Relaxed point defects in NiPt2P6 (P-3)

Each is one defect in a periodic cell, named by the atoms that it adds and removes. Nearby atoms may have rearranged, and its site needn't be the most stable one. Unless it was free, the lattice is the bulk crystal's, which may come from another functional.

P in place of one Ni atom (Ni31P193Pt64, charge -1), relaxed in r2SCAN:
288
Lattice="-7.9884 -13.8363 0 -15.9768 0 0 0 0 -19.517" pbc="T T T"
Ni -21.954 -10.359 -19.515
Ni -7.988 -6.914 -19.515
Ni -9.981 -3.462 -19.514
Ni -5.996 -3.461 -19.514
P -7.993 -9.208 -19.053
P -11.969 -2.312 -19.055
P -4.009 -2.313 -19.055
P -15.979 -9.223 -19.049
P -17.965 -13.698 -18.343
P -10.073 -13.701 -18.315
P -14.863 -12.17 -18.349
P -22.806 -12.098 -18.314
P -19.087 -8.714 -18.349
P -11.11 -8.707 -18.343
P -13.98 -6.787 -18.349
P -5.992 -6.779 -18.345
P -18.855 -5.263 -18.345
P -10.862 -5.256 -18.346
P -15.05 -1.875 -18.315
P -7.11 -1.799 -18.345
P -21.062 -13.213 -17.635
P -13.086 -13.205 -17.627
P -17.972 -11.636 -17.63
P -9.983 -11.634 -17.635
P -20.868 -9.739 -17.628
P -12.891 -9.746 -17.63
P -17.068 -6.292 -17.628
P -9.08 -6.289 -17.627
P -13.976 -4.73 -17.628
P -5.991 -4.719 -17.628
P -16.886 -2.827 -17.636
P -8.893 -2.829 -17.628
P -15.976 -9.225 -16.881
P -7.989 -9.218 -16.882
P -11.976 -2.309 -16.883
P -4 -2.309 -16.883
Pt -19.968 -11.528 -16.306
Pt -15.974 -11.531 -16.306
Pt -11.986 -11.528 -16.305
Pt -7.981 -11.528 -16.295
Pt -17.976 -8.074 -16.305
Pt -13.98 -8.069 -16.306
Pt -9.988 -8.071 -16.303
Pt -5.989 -8.068 -16.305
Pt -15.976 -4.616 -16.306
Pt -11.981 -4.615 -16.305
Pt -7.989 -4.612 -16.307
Pt -3.992 -4.613 -16.305
Pt -13.98 -1.161 -16.295
Pt -9.985 -1.151 -16.305
Pt -5.995 -1.153 -16.304
Pt -2.003 -1.148 -16.295
P -11.983 -6.918 -15.726
P -3.994 -6.916 -15.727
P -7.99 0.001 -15.726
P 0 0 -15.726
P -19.087 -13.323 -14.999
P -11.105 -13.324 -14.994
P -21.963 -11.394 -14.993
P -13.979 -11.397 -14.999
P -18.858 -9.867 -15
P -10.872 -9.867 -14.999
P -15.095 -6.407 -15
P -7.106 -6.406 -15
P -17.972 -4.481 -14.999
P -9.984 -4.48 -14.999
P -14.863 -2.954 -14.993
P -6.877 -2.949 -14.999
P -17.087 -10.887 -14.275
P -9.102 -10.885 -14.273
P -13.983 -9.354 -14.275
P -5.993 -9.352 -14.273
P -16.86 -7.432 -14.275
P -8.871 -7.43 -14.275
P -13.091 -3.971 -14.272
P -5.106 -3.969 -14.276
P -9.986 -2.438 -14.276
P -1.999 -2.44 -14.273
P -12.862 -0.511 -14.273
P -4.88 -0.514 -14.272
P -11.982 -6.919 -13.546
P -3.993 -6.918 -13.547
P -7.989 -0.001 -13.546
P 0.001 0 -13.546
Pt -21.967 -12.685 -12.966
Pt -17.972 -12.681 -12.967
Pt -13.98 -12.684 -12.968
Pt -9.984 -12.682 -12.967
Pt -19.971 -9.223 -12.968
Pt -15.977 -9.225 -12.964
Pt -11.986 -9.224 -12.966
Pt -7.989 -9.223 -12.965
Pt -17.972 -5.768 -12.966
Pt -13.979 -5.766 -12.969
Pt -9.984 -5.767 -12.968
Pt -5.991 -5.764 -12.97
Pt -15.978 -2.306 -12.966
Pt -11.98 -2.306 -12.965
Pt -7.99 -2.306 -12.968
Pt -3.995 -2.308 -12.965
P -19.97 -11.529 -12.396
P -11.983 -11.53 -12.396
P -15.976 -4.612 -12.397
P -7.988 -4.612 -12.398
P -15.072 -11.007 -11.645
P -7.083 -11.007 -11.646
P -17.973 -9.118 -11.645
P -9.986 -9.117 -11.646
P -14.885 -7.547 -11.646
P -6.896 -7.547 -11.648
P -11.077 -4.09 -11.647
P -3.089 -4.091 -11.647
P -13.978 -2.2 -11.646
P -5.991 -2.199 -11.647
P -10.89 -0.628 -11.647
P -2.904 -0.629 -11.647
P -16.855 -12.038 -10.928
P -8.866 -12.037 -10.928
P -13.103 -8.58 -10.927
P -5.114 -8.581 -10.928
P -17.973 -7.057 -10.928
P -9.985 -7.056 -10.929
P -12.86 -5.12 -10.929
P -4.872 -5.12 -10.929
P -9.108 -1.663 -10.928
P -1.121 -1.663 -10.928
P -13.979 -0.139 -10.928
P -5.991 -0.139 -10.929
P -19.969 -11.531 -10.23
P -11.981 -11.531 -10.23
P -15.975 -4.613 -10.231
P -7.986 -4.613 -10.231
Ni -17.974 -10.377 -9.758
Ni -13.98 -10.377 -9.758
Ni -9.986 -10.377 -9.759
Ni -5.991 -10.377 -9.759
Ni -15.977 -6.918 -9.758
Ni -11.983 -6.918 -9.759
Ni -7.988 -6.918 -9.759
Ni -3.994 -6.918 -9.759
Ni -13.979 -3.46 -9.759
Ni -9.985 -3.46 -9.759
Ni -5.991 -3.459 -9.759
Ni -1.997 -3.46 -9.759
Ni -11.982 0 -9.759
Ni -7.988 0 -9.759
Ni -3.995 0 -9.759
Ni 0 0 -9.759
P -15.979 -9.223 -9.286
P -7.991 -9.224 -9.287
P -11.985 -2.305 -9.287
P -3.996 -2.306 -9.287
P -17.974 -13.698 -8.588
P -9.987 -13.697 -8.589
P -22.844 -12.173 -8.589
P -14.857 -12.174 -8.589
P -19.093 -8.716 -8.588
P -11.105 -8.716 -8.588
P -13.98 -6.78 -8.588
P -5.992 -6.78 -8.589
P -18.851 -5.256 -8.589
P -10.863 -5.256 -8.59
P -15.099 -1.8 -8.589
P -7.11 -1.798 -8.589
P -21.062 -13.207 -7.87
P -13.075 -13.208 -7.871
P -17.974 -11.637 -7.871
P -9.987 -11.637 -7.871
P -20.876 -9.746 -7.871
P -12.888 -9.746 -7.87
P -17.069 -6.29 -7.87
P -9.08 -6.29 -7.871
P -13.979 -4.72 -7.872
P -5.992 -4.719 -7.872
P -16.882 -2.83 -7.871
P -8.893 -2.829 -7.872
P -15.977 -9.224 -7.12
P -7.989 -9.224 -7.121
P -11.982 -2.306 -7.121
P -3.995 -2.307 -7.121
Pt -19.97 -11.529 -6.553
Pt -11.985 -11.53 -6.552
Pt -7.987 -11.531 -6.551
Pt -5.994 -8.068 -6.551
Pt -15.976 -4.613 -6.553
Pt -11.979 -4.612 -6.551
Pt -7.989 -4.612 -6.553
Pt -13.981 -1.155 -6.55
Pt -5.993 -1.156 -6.55
Pt -1.999 -1.151 -6.552
Pt -15.975 -11.53 -6.549
Pt -17.975 -8.073 -6.548
Pt -13.981 -8.069 -6.549
Pt -9.987 -8.071 -6.549
Pt -3.994 -4.614 -6.55
Pt -9.985 -1.152 -6.55
P -11.983 -6.917 -5.971
P -3.995 -6.919 -5.971
P -7.988 0.001 -5.971
P -0.001 0 -5.972
P -19.085 -13.322 -5.245
P -11.103 -13.325 -5.245
P -21.966 -11.396 -5.244
P -13.979 -11.398 -5.241
P -18.86 -9.867 -5.241
P -10.874 -9.865 -5.245
P -15.095 -6.406 -5.242
P -7.105 -6.404 -5.242
P -17.972 -4.484 -5.245
P -9.983 -4.482 -5.242
P -14.863 -2.951 -5.245
P -6.878 -2.949 -5.242
P -17.089 -10.887 -4.518
P -9.103 -10.882 -4.524
P -13.981 -9.356 -4.518
P -5.993 -9.355 -4.519
P -16.859 -7.43 -4.517
P -8.87 -7.429 -4.518
P -13.094 -3.97 -4.519
P -5.108 -3.969 -4.518
P -9.986 -2.44 -4.518
P -2.002 -2.442 -4.525
P -12.86 -0.513 -4.524
P -4.878 -0.513 -4.518
P -11.983 -6.918 -3.792
P -3.995 -6.92 -3.791
P -7.987 -0.001 -3.792
P 0 0 -3.791
Pt -21.962 -12.689 -3.222
Pt -17.97 -12.683 -3.213
Pt -13.981 -12.686 -3.213
Pt -9.985 -12.675 -3.222
Pt -19.973 -9.223 -3.212
Pt -15.976 -9.225 -3.21
Pt -11.984 -9.221 -3.212
Pt -7.989 -9.221 -3.211
Pt -17.976 -5.768 -3.213
Pt -13.978 -5.765 -3.214
Pt -9.986 -5.767 -3.212
Pt -5.99 -5.763 -3.212
Pt -15.984 -2.309 -3.222
Pt -11.979 -2.308 -3.212
Pt -7.991 -2.305 -3.211
Pt -3.997 -2.308 -3.211
P -19.965 -11.528 -2.635
P -11.989 -11.527 -2.635
P -15.977 -4.618 -2.635
P -7.989 -4.612 -2.636
P -15.072 -11.008 -1.89
P -7.079 -11.009 -1.881
P -17.974 -9.117 -1.889
P -9.989 -9.106 -1.889
P -14.885 -7.547 -1.89
P -6.897 -7.545 -1.889
P -11.075 -4.09 -1.887
P -3.097 -4.098 -1.89
P -13.982 -2.202 -1.882
P -5.993 -2.201 -1.887
P -10.879 -0.632 -1.891
P -2.904 -0.624 -1.882
P -16.855 -12.038 -1.172
P -8.915 -11.962 -1.202
P -13.103 -8.58 -1.172
P -5.11 -8.574 -1.173
P -17.973 -7.057 -1.172
P -9.985 -7.049 -1.168
P -12.855 -5.129 -1.174
P -4.878 -5.122 -1.168
P -9.102 -1.666 -1.168
P -1.16 -1.738 -1.204
P -13.892 -0.135 -1.203
P -6.001 -0.138 -1.174
P -19.956 -11.523 -0.463
P -11.996 -11.524 -0.463
P -15.972 -4.628 -0.464
P -7.986 -4.613 -0.468
Ni -12.008 -13.832 0.001
Ni -17.969 -10.376 -0.003
Ni -13.984 -10.374 -0.003
Ni -9.998 -10.352 0.001
Ni -15.977 -6.923 -0.002
Ni -11.983 -6.918 0
Ni -3.994 -6.918 0
Ni -13.967 -3.484 -0.001
Ni -2.011 -3.478 -0.002
Ni -11.957 -0.005 -0.001
Ni -7.988 0 0
P 0 0 0
